Relaxed surfaces of SrIr2Ge2 (I4/mmm)

Miller indices refer to the conventional cell with roughly a = 4.2 Å, c = 10.8 Å. A slab's termination, or an adsorbate's site, needn't be the most stable one. Unless it was free, the lattice is the bulk crystal's, which may come from another functional.

A (001) slab (8 Ge, 8 Ir and 4 Sr atoms), relaxed in r2SCAN:
20
Lattice="5.939 0 0 0 5.939 0 0 0 26.1943" pbc="T T F"
Sr 0 0 7.939
Ge 2.97 0 9.047
Ge 0 2.97 9.047
Ir 1.5 1.5 10.381
Ir 4.439 1.5 10.381
Ir 1.5 4.439 10.381
Ir 4.439 4.439 10.381
Ge 0 0 11.607
Ge 2.97 2.97 11.652
Sr 2.97 0 13.097
Sr 0 2.97 13.097
Ge 0 0 14.543
Ge 2.97 2.97 14.587
Ir 1.47 1.47 15.813
Ir 4.469 1.47 15.813
Ir 1.47 4.469 15.813
Ir 4.469 4.469 15.813
Ge 2.97 0 17.147
Ge 0 2.97 17.147
Sr 2.97 2.97 18.256

A (001) slab with H added as an adsorbate (8 Ge, 1 H, 8 Ir and 4 Sr atoms), relaxed in r2SCAN with the first 13 atoms held:
21
Lattice="5.939 0 0 0 5.939 0 0 0 26.1943" pbc="T T F"
Sr 0 0 6.689
Ge 2.97 0 7.797
Ge 0 2.97 7.797
Ir 1.5 1.5 9.131
Ir 4.439 1.5 9.131
Ir 1.5 4.439 9.131
Ir 4.439 4.439 9.131
Ge 0 0 10.357
Ge 2.97 2.97 10.402
Sr 2.97 0 11.847
Sr 0 2.97 11.847
Ge 0 0 13.293
Ge 2.97 2.97 13.337
Ir 1.492 1.451 14.579
Ir 4.446 1.451 14.58
Ir 1.492 4.488 14.579
Ir 4.446 4.488 14.58
Ge 0 2.97 15.777
Ge 2.968 0 15.984
Sr 2.972 2.97 17.033
H 5.936 2.97 17.418

A (001) slab with H added as an adsorbate (8 Ge, 1 H, 8 Ir and 4 Sr atoms), relaxed in r2SCAN with the first 13 atoms held:
21
Lattice="5.939 0 0 0 5.939 0 0 0 26.1943" pbc="T T F"
Sr 0 0 6.689
Ge 2.97 0 7.797
Ge 0 2.97 7.797
Ir 1.5 1.5 9.131
Ir 4.439 1.5 9.131
Ir 1.5 4.439 9.131
Ir 4.439 4.439 9.131
Ge 0 0 10.357
Ge 2.97 2.97 10.402
Sr 2.97 0 11.847
Sr 0 2.97 11.847
Ge 0 0 13.293
Ge 2.97 2.97 13.337
Ir 1.469 4.47 14.505
Ir 1.478 1.482 14.568
Ir 4.457 4.461 14.568
Ir 4.493 1.446 14.701
Ge 0.046 3.061 15.952
Ge 2.878 5.893 15.952
H 5 0.939 16.13
Sr 2.999 2.94 17.052

A (001) slab with H added as an adsorbate (8 Ge, 1 H, 8 Ir and 4 Sr atoms), relaxed in r2SCAN with the first 13 atoms held:
21
Lattice="5.939 0 0 0 5.939 0 0 0 26.1943" pbc="T T F"
Sr 0 0 6.689
Ge 2.97 0 7.797
Ge 0 2.97 7.797
Ir 1.5 1.5 9.131
Ir 4.439 1.5 9.131
Ir 1.5 4.439 9.131
Ir 4.439 4.439 9.131
Ge 0 0 10.357
Ge 2.97 2.97 10.402
Sr 2.97 0 11.847
Sr 0 2.97 11.847
Ge 0 0 13.293
Ge 2.97 2.97 13.337
Ir 4.474 1.487 14.549
Ir 4.474 4.452 14.549
Ir 1.467 1.469 14.655
Ir 1.467 4.47 14.655
H 1.057 0 15.594
Ge 3.172 0 16.02
Ge 5.905 2.97 15.981
Sr 2.948 2.97 17.077
